Relaxed crystal structures

RbTaO3 (Fd-3m), relaxed in r2SCAN:
{"group": "Fd-3m", "origin": 2, "cell": {"a": 10.691}, "sites": [["Rb", "16d", 0.5, 0.5, 0.5], ["Ta", "16c", 0, 0, 0], ["O", "48f", 0.3099, 0.125, 0.125]]}

RbNbO3 (Fd-3m), relaxed in r2SCAN:
{"group": "Fd-3m", "origin": 2, "cell": {"a": 10.706}, "sites": [["Rb", "16d", 0.5, 0.5, 0.5], ["Nb", "16c", 0, 0, 0], ["O", "48f", 0.3097, 0.125, 0.125]]}

RbNbO3 (Cc), relaxed in r2SCAN:
{"group": "Cc", "cell": {"a": 10.729, "b": 10.727, "c": 7.597, "beta": 134.81}, "sites": [["Rb", "4a", 0, 0.002, 0], ["Rb", "4a", 0.2389, 0.2439, 0.9942], ["Nb", "4a", 0.0144, 0.4989, 0.5309], ["Nb", "4a", 0.2675, 0.2426, 0.5243], ["O", "4a", 0.1828, 0.3755, 0.6223], ["O", "4a", 0.1839, 0.3757, 0.2523], ["O", "4a", 0.3131, 0.1254, 0.7521], ["O", "4a", 0.3142, 0.1253, 0.3846], ["O", "4a", 0.4981, 0.3103, 0.7522], ["O", "4a", 0.4988, 0.0604, 0.252]]}

KNbO3 (Cc), relaxed in r2SCAN:
{"group": "Cc", "cell": {"a": 10.61, "b": 10.607, "c": 7.506, "beta": 134.95}, "sites": [["K", "4a", 0, 0.0004, 0], ["K", "4a", 0.2462, 0.247, 0.9992], ["Nb", "4a", 0.0127, 0.4978, 0.525], ["Nb", "4a", 0.2636, 0.2425, 0.5157], ["O", "4a", 0.1863, 0.3747, 0.6263], ["O", "4a", 0.187, 0.3752, 0.2502], ["O", "4a", 0.3094, 0.125, 0.7498], ["O", "4a", 0.3096, 0.1246, 0.3727], ["O", "4a", 0.498, 0.3137, 0.7492], ["O", "4a", 0.4989, 0.0639, 0.2507]]}
